Relaxed structures from a DFT study of pyridine adsorbed on bare α-quartz SiO2(0001), closed by siloxane bridges

They can include metastable forms and reference structures, such as a clean host or a free molecule. Learned potentials proposed many of the starting structures, and made any amorphous part.

A slab (C5H19NO77Si35), relaxed in r2SCAN+rVV10 with the first 56 atoms held:
137
Lattice="12.8783 0 0 -6.4392 11.153 0 0 0 29" pbc="T T F"
O 4.898 0.035 5
H 0.004 0.703 5.009
O 0.299 1.628 5
H 8.283 2.296 5.009
O 8.578 3.221 5
H 3.683 3.89 5.009
O 3.978 4.815 5
H -0.916 5.483 5.009
O -0.621 6.408 5
H 7.363 7.076 5.009
O 7.658 8.001 5
H 2.764 8.669 5.009
O 3.058 9.595 5
H -1.836 10.263 5.009
H 6.634 0.006 5.192
H 2.035 1.599 5.192
H 10.314 3.192 5.192
H 5.714 4.786 5.192
H 1.115 6.379 5.192
H -3.485 7.972 5.192
H 4.794 9.565 5.192
O 7.541 0.274 5.441
O 2.942 1.867 5.441
O -1.658 3.46 5.441
O 6.621 5.053 5.441
O 2.022 6.647 5.441
O -2.578 8.24 5.441
O 5.701 9.833 5.441
Si 4.106 0.968 6.098
Si -0.493 2.562 6.098
Si 7.786 4.155 6.098
Si 3.187 5.748 6.098
Si -1.413 7.341 6.098
Si 6.866 8.935 6.098
Si 2.267 10.528 6.098
O 9.677 0.513 6.697
O 5.077 2.107 6.697
O 0.478 3.7 6.697
O 8.757 5.293 6.697
O 4.157 6.887 6.697
O -0.442 8.48 6.697
O -5.042 10.073 6.697
O -0.869 1.538 7.291
O 7.41 3.131 7.291
O 2.81 4.724 7.291
O -1.789 6.317 7.291
O 6.49 7.911 7.291
O 1.891 9.504 7.291
O -2.709 11.097 7.291
Si 10.744 0.739 7.89
Si 6.144 2.333 7.89
Si 1.545 3.926 7.89
Si -3.054 5.519 7.89
Si 5.224 7.113 7.89
Si 0.625 8.706 7.89
Si -3.974 10.299 7.89
O 1.034 7.253 8.448
O 6.54 0.879 8.458
O 1.945 2.474 8.46
O 10.223 4.066 8.456
O 5.621 5.66 8.457
O -3.582 8.843 8.451
O 4.706 10.44 8.457
O 10.149 1.572 9.132
O 5.556 3.168 9.135
O 0.954 4.761 9.132
O -3.641 6.354 9.136
O 4.635 7.948 9.135
O 0.035 9.539 9.135
O -4.562 11.134 9.135
Si 1.861 1.481 9.721
Si 10.136 3.072 9.717
Si 5.539 4.668 9.719
Si 0.945 6.264 9.71
Si -3.66 7.856 9.717
Si 4.622 9.448 9.719
Si 0.019 11.039 9.719
O -0.371 6.384 10.65
O 7.702 0.241 10.689
O 0.55 1.586 10.672
O 3.106 1.835 10.692
O 8.816 3.177 10.658
O -1.503 3.419 10.692
O 4.227 4.77 10.67
O 6.781 5.029 10.691
O 2.189 6.613 10.683
O 7.905 7.952 10.667
O -2.42 8.232 10.683
O 3.309 9.554 10.668
O 5.864 9.802 10.691
O -1.292 11.142 10.671
Si 7.829 0.32 12.303
Si 0.502 1.437 12.297
Si 3.229 1.91 12.307
Si 8.782 3.029 12.283
Si -1.371 3.508 12.31
Si 4.181 4.62 12.295
Si 6.906 5.1 12.306
Si -0.417 6.213 12.274
Si 2.306 6.693 12.297
Si 7.863 7.806 12.292
Si -2.292 8.286 12.299
Si 3.265 9.4 12.292
Si 5.99 9.881 12.305
Si -1.334 10.989 12.295
O 8.859 1.479 12.704
O 4.257 3.069 12.713
O -0.319 4.66 12.668
O 7.934 6.257 12.718
O 3.337 7.849 12.708
O -1.26 9.438 12.716
O -5.859 11.037 12.712
O -1.775 6.857 12.819
O 3.76 0.495 12.859
O 6.376 0.595 12.937
O -0.844 2.091 12.859
O 1.776 2.19 12.938
O 7.436 3.683 12.854
O 10.048 3.794 12.92
O 2.835 5.279 12.856
O 5.452 5.377 12.938
O 0.85 6.978 12.92
O 6.518 8.464 12.858
O -3.746 8.569 12.93
O 1.92 10.057 12.857
O 4.535 10.156 12.936
H 9.197 4.86 15.45
N -1.646 5.131 15.574
C -2.897 5.591 15.625
H 0.346 5.62 15.72
C -0.665 6.014 15.771
C -3.22 6.919 15.872
H 8.622 7.233 15.901
C -0.88 7.365 16.014
C -2.188 7.827 16.067
H -0.041 8.036 16.146
H -2.4 8.874 16.249

A slab (C5H19NO77Si35), relaxed in r2SCAN+rVV10 with the first 56 atoms held:
137
Lattice="12.8783 0 0 -6.4392 11.153 0 0 0 29" pbc="T T F"
O 4.898 0.035 5
H 0.004 0.703 5.009
O 0.299 1.628 5
H 8.283 2.296 5.009
O 8.578 3.221 5
H 3.683 3.89 5.009
O 3.978 4.815 5
H -0.916 5.483 5.009
O -0.621 6.408 5
H 7.363 7.076 5.009
O 7.658 8.001 5
H 2.764 8.669 5.009
O 3.058 9.595 5
H -1.836 10.263 5.009
H 6.634 0.006 5.192
H 2.035 1.599 5.192
H 10.314 3.192 5.192
H 5.714 4.786 5.192
H 1.115 6.379 5.192
H -3.485 7.972 5.192
H 4.794 9.565 5.192
O 7.541 0.274 5.441
O 2.942 1.867 5.441
O -1.658 3.46 5.441
O 6.621 5.053 5.441
O 2.022 6.647 5.441
O -2.578 8.24 5.441
O 5.701 9.833 5.441
Si 4.106 0.968 6.098
Si -0.493 2.562 6.098
Si 7.786 4.155 6.098
Si 3.187 5.748 6.098
Si -1.413 7.341 6.098
Si 6.866 8.935 6.098
Si 2.267 10.528 6.098
O 9.677 0.513 6.697
O 5.077 2.107 6.697
O 0.478 3.7 6.697
O 8.757 5.293 6.697
O 4.157 6.887 6.697
O -0.442 8.48 6.697
O -5.042 10.073 6.697
O -0.869 1.538 7.291
O 7.41 3.131 7.291
O 2.81 4.724 7.291
O -1.789 6.317 7.291
O 6.49 7.911 7.291
O 1.891 9.504 7.291
O -2.709 11.097 7.291
Si 10.744 0.739 7.89
Si 6.144 2.333 7.89
Si 1.545 3.926 7.89
Si -3.054 5.519 7.89
Si 5.224 7.113 7.89
Si 0.625 8.706 7.89
Si -3.974 10.299 7.89
O 10.236 4.067 8.447
O 6.543 0.88 8.457
O 1.944 2.474 8.459
O 5.617 5.658 8.454
O 1.028 7.255 8.458
O -3.58 8.845 8.459
O 4.706 10.441 8.461
O 10.151 1.574 9.132
O 5.558 3.169 9.136
O 0.955 4.761 9.134
O -3.644 6.351 9.136
O 4.634 7.948 9.134
O 0.028 9.539 9.13
O -4.562 11.135 9.135
Si 1.861 1.481 9.721
Si 10.144 3.077 9.709
Si 5.54 4.67 9.719
Si 0.943 6.261 9.719
Si -3.66 7.851 9.72
Si 4.621 9.447 9.722
Si 0.017 11.039 9.717
O 8.829 3.2 10.648
O 7.696 0.229 10.692
O 0.549 1.583 10.672
O 3.102 1.842 10.693
O -1.489 3.424 10.681
O 4.227 4.765 10.672
O 6.779 5.045 10.687
O -0.37 6.368 10.668
O 2.186 6.613 10.691
O 7.908 7.953 10.674
O -2.416 8.207 10.69
O 3.31 9.553 10.673
O 5.866 9.799 10.693
O -1.303 11.143 10.658
Si 7.83 0.321 12.31
Si 0.503 1.431 12.296
Si 3.228 1.911 12.308
Si 8.785 3.026 12.271
Si -1.371 3.505 12.296
Si 4.185 4.618 12.297
Si 6.909 5.096 12.303
Si -0.413 6.213 12.292
Si 2.312 6.692 12.306
Si 7.866 7.801 12.298
Si -2.288 8.285 12.304
Si 3.263 9.403 12.299
Si 5.99 9.874 12.308
Si -1.335 10.995 12.283
O 8.884 1.472 12.661
O 4.255 3.068 12.722
O -0.34 4.661 12.705
O 7.94 6.25 12.72
O 3.341 7.85 12.711
O -1.258 9.444 12.705
O -5.86 11.034 12.714
O 7.428 3.667 12.821
O 3.758 0.495 12.855
O 6.37 0.608 12.918
O -0.843 2.092 12.857
O 1.774 2.188 12.941
O 10.051 3.791 12.918
O 2.841 5.277 12.86
O 5.456 5.376 12.938
O -1.758 6.87 12.857
O 0.857 6.969 12.936
O 6.521 8.46 12.861
O -3.741 8.559 12.939
O 1.917 10.056 12.86
O 4.537 10.155 12.94
H 5.563 1.621 15.46
N 7.606 1.839 15.562
C 6.368 2.33 15.634
H 9.612 2.272 15.691
C 8.612 2.692 15.759
C 6.083 3.664 15.899
H 5.055 4.004 15.941
C 8.435 4.045 16.023
C 7.141 4.541 16.094
H 9.294 4.692 16.157
H 6.959 5.591 16.293

A slab (C5H19NO77Si35), relaxed in r2SCAN+rVV10 with the first 56 atoms held:
137
Lattice="12.8783 0 0 -6.4392 11.153 0 0 0 29" pbc="T T F"
O 4.898 0.035 5
H 0.004 0.703 5.009
O 0.299 1.628 5
H 8.283 2.296 5.009
O 8.578 3.221 5
H 3.683 3.89 5.009
O 3.978 4.815 5
H -0.916 5.483 5.009
O -0.621 6.408 5
H 7.363 7.076 5.009
O 7.658 8.001 5
H 2.764 8.669 5.009
O 3.058 9.595 5
H -1.836 10.263 5.009
H 6.634 0.006 5.192
H 2.035 1.599 5.192
H 10.314 3.192 5.192
H 5.714 4.786 5.192
H 1.115 6.379 5.192
H -3.485 7.972 5.192
H 4.794 9.565 5.192
O 7.541 0.274 5.441
O 2.942 1.867 5.441
O -1.658 3.46 5.441
O 6.621 5.053 5.441
O 2.022 6.647 5.441
O -2.578 8.24 5.441
O 5.701 9.833 5.441
Si 4.106 0.968 6.098
Si -0.493 2.562 6.098
Si 7.786 4.155 6.098
Si 3.187 5.748 6.098
Si -1.413 7.341 6.098
Si 6.866 8.935 6.098
Si 2.267 10.528 6.098
O 9.677 0.513 6.697
O 5.077 2.107 6.697
O 0.478 3.7 6.697
O 8.757 5.293 6.697
O 4.157 6.887 6.697
O -0.442 8.48 6.697
O -5.042 10.073 6.697
O -0.869 1.538 7.291
O 7.41 3.131 7.291
O 2.81 4.724 7.291
O -1.789 6.317 7.291
O 6.49 7.911 7.291
O 1.891 9.504 7.291
O -2.709 11.097 7.291
Si 10.744 0.739 7.89
Si 6.144 2.333 7.89
Si 1.545 3.926 7.89
Si -3.054 5.519 7.89
Si 5.224 7.113 7.89
Si 0.625 8.706 7.89
Si -3.974 10.299 7.89
O 6.542 0.88 8.458
O 1.945 2.473 8.456
O 10.222 4.066 8.457
O 5.624 5.661 8.457
O 1.028 7.253 8.453
O -3.578 8.845 8.454
O 4.705 10.44 8.458
O 10.15 1.573 9.133
O 5.555 3.168 9.134
O 0.955 4.761 9.133
O -3.642 6.354 9.136
O 4.635 7.948 9.134
O 0.037 9.541 9.135
O -4.562 11.133 9.135
Si 1.863 1.481 9.718
Si 10.139 3.073 9.718
Si 5.541 4.668 9.719
Si 0.942 6.262 9.716
Si -3.659 7.855 9.718
Si 4.621 9.448 9.719
Si 0.023 11.041 9.72
O 7.705 0.247 10.691
O 0.551 1.586 10.668
O 3.106 1.836 10.69
O 8.826 3.18 10.668
O -1.497 3.425 10.689
O 4.228 4.771 10.667
O 6.783 5.023 10.691
O -0.38 6.372 10.653
O 2.183 6.614 10.689
O 7.907 7.956 10.669
O -2.418 8.222 10.687
O 3.309 9.555 10.669
O 5.864 9.804 10.69
O -1.288 11.144 10.672
Si 7.833 0.321 12.306
Si 0.505 1.434 12.292
Si 3.232 1.912 12.304
Si 8.787 3.03 12.293
Si -1.364 3.51 12.303
Si 4.178 4.623 12.292
Si 6.906 5.099 12.306
Si -0.417 6.219 12.279
Si 2.304 6.694 12.308
Si 7.863 7.806 12.294
Si -2.292 8.287 12.302
Si 3.265 9.397 12.294
Si 5.988 9.879 12.305
Si -1.331 10.992 12.296
O 8.862 1.479 12.712
O 4.257 3.072 12.712
O -0.326 4.666 12.684
O 7.937 6.255 12.713
O 3.343 7.846 12.706
O -1.261 9.441 12.716
O -5.86 11.036 12.712
O 2.828 5.272 12.847
O -1.77 6.865 12.843
O 3.762 0.498 12.858
O 6.378 0.598 12.938
O -0.841 2.09 12.853
O 1.777 2.187 12.937
O 7.441 3.685 12.858
O 10.059 3.789 12.935
O 5.451 5.378 12.934
O 0.844 7 12.906
O 6.518 8.463 12.856
O -3.745 8.564 12.936
O 1.92 10.058 12.857
O 4.535 10.158 12.936
H 2.3 3.846 15.562
C 1.286 4.216 15.686
N 1.141 5.54 15.684
H 0.41 2.258 15.82
C 0.228 3.325 15.828
C -0.097 6.019 15.821
H -0.193 7.101 15.809
C -1.054 3.837 15.967
C -1.223 5.215 15.959
H 10.972 3.176 16.072
H -2.205 5.663 16.051

A slab (C5H19NO77Si35), relaxed in r2SCAN+rVV10 with the first 56 atoms held:
137
Lattice="12.8783 0 0 -6.4392 11.153 0 0 0 29" pbc="T T F"
O 4.898 0.035 5
H 0.004 0.703 5.009
O 0.299 1.628 5
H 8.283 2.296 5.009
O 8.578 3.221 5
H 3.683 3.89 5.009
O 3.978 4.815 5
H -0.916 5.483 5.009
O -0.621 6.408 5
H 7.363 7.076 5.009
O 7.658 8.001 5
H 2.764 8.669 5.009
O 3.058 9.595 5
H -1.836 10.263 5.009
H 6.634 0.006 5.192
H 2.035 1.599 5.192
H 10.314 3.192 5.192
H 5.714 4.786 5.192
H 1.115 6.379 5.192
H -3.485 7.972 5.192
H 4.794 9.565 5.192
O 7.541 0.274 5.441
O 2.942 1.867 5.441
O -1.658 3.46 5.441
O 6.621 5.053 5.441
O 2.022 6.647 5.441
O -2.578 8.24 5.441
O 5.701 9.833 5.441
Si 4.106 0.968 6.098
Si -0.493 2.562 6.098
Si 7.786 4.155 6.098
Si 3.187 5.748 6.098
Si -1.413 7.341 6.098
Si 6.866 8.935 6.098
Si 2.267 10.528 6.098
O 9.677 0.513 6.697
O 5.077 2.107 6.697
O 0.478 3.7 6.697
O 8.757 5.293 6.697
O 4.157 6.887 6.697
O -0.442 8.48 6.697
O -5.042 10.073 6.697
O -0.869 1.538 7.291
O 7.41 3.131 7.291
O 2.81 4.724 7.291
O -1.789 6.317 7.291
O 6.49 7.911 7.291
O 1.891 9.504 7.291
O -2.709 11.097 7.291
Si 10.744 0.739 7.89
Si 6.144 2.333 7.89
Si 1.545 3.926 7.89
Si -3.054 5.519 7.89
Si 5.224 7.113 7.89
Si 0.625 8.706 7.89
Si -3.974 10.299 7.89
O 1.947 2.472 8.449
O 6.542 0.881 8.46
O 10.22 4.066 8.459
O 5.627 5.661 8.455
O 1.023 7.253 8.455
O -3.573 8.847 8.458
O 4.703 10.438 8.456
O 10.158 1.575 9.136
O 5.554 3.169 9.134
O 0.958 4.76 9.136
O -3.644 6.355 9.134
O 4.632 7.946 9.134
O 0.036 9.541 9.135
O -4.567 11.13 9.132
Si 1.86 1.48 9.71
Si 10.142 3.076 9.723
Si 5.542 4.669 9.716
Si 0.941 6.262 9.718
Si -3.657 7.855 9.719
Si 4.62 9.447 9.718
Si 0.02 11.041 9.721
O 0.541 1.582 10.648
O 7.7 0.243 10.694
O 3.107 1.83 10.677
O 8.826 3.174 10.671
O -1.501 3.444 10.696
O 4.228 4.779 10.663
O 6.783 5.024 10.69
O -0.369 6.369 10.669
O 2.184 6.623 10.688
O 7.91 7.959 10.67
O -2.414 8.211 10.692
O 3.309 9.555 10.67
O 5.864 9.799 10.688
O -1.293 11.143 10.671
Si 7.826 0.32 12.309
Si 0.497 1.435 12.274
Si 3.224 1.915 12.293
Si 8.785 3.026 12.297
Si -1.372 3.504 12.316
Si 4.185 4.62 12.287
Si 6.909 5.097 12.305
Si -0.413 6.207 12.293
Si 2.31 6.696 12.302
Si 7.865 7.806 12.295
Si -2.288 8.283 12.307
Si 3.267 9.404 12.295
Si 5.994 9.881 12.302
Si -1.34 10.995 12.295
O 8.856 1.475 12.716
O 4.261 3.068 12.696
O -0.333 4.658 12.705
O 7.937 6.255 12.712
O 3.34 7.852 12.712
O -1.263 9.444 12.715
O -5.851 11.037 12.7
O -0.86 2.068 12.827
O 3.752 0.501 12.855
O 6.371 0.597 12.94
O 1.766 2.209 12.896
O 7.435 3.68 12.856
O 10.051 3.787 12.941
O 2.842 5.28 12.851
O 5.454 5.374 12.937
O -1.758 6.867 12.856
O 0.857 6.966 12.939
O 6.521 8.465 12.858
O -3.742 8.561 12.939
O 1.92 10.057 12.859
O 4.54 10.159 12.936
H 1.088 5.074 15.38
N 0.311 3.184 15.611
C 1.335 4.037 15.587
C 2.656 3.66 15.801
H 3.445 4.402 15.768
H -0.258 1.224 15.865
C 0.591 1.902 15.854
C 2.932 2.324 16.047
C 1.876 1.422 16.074
H 3.951 1.99 16.208
H 2.042 0.367 16.254
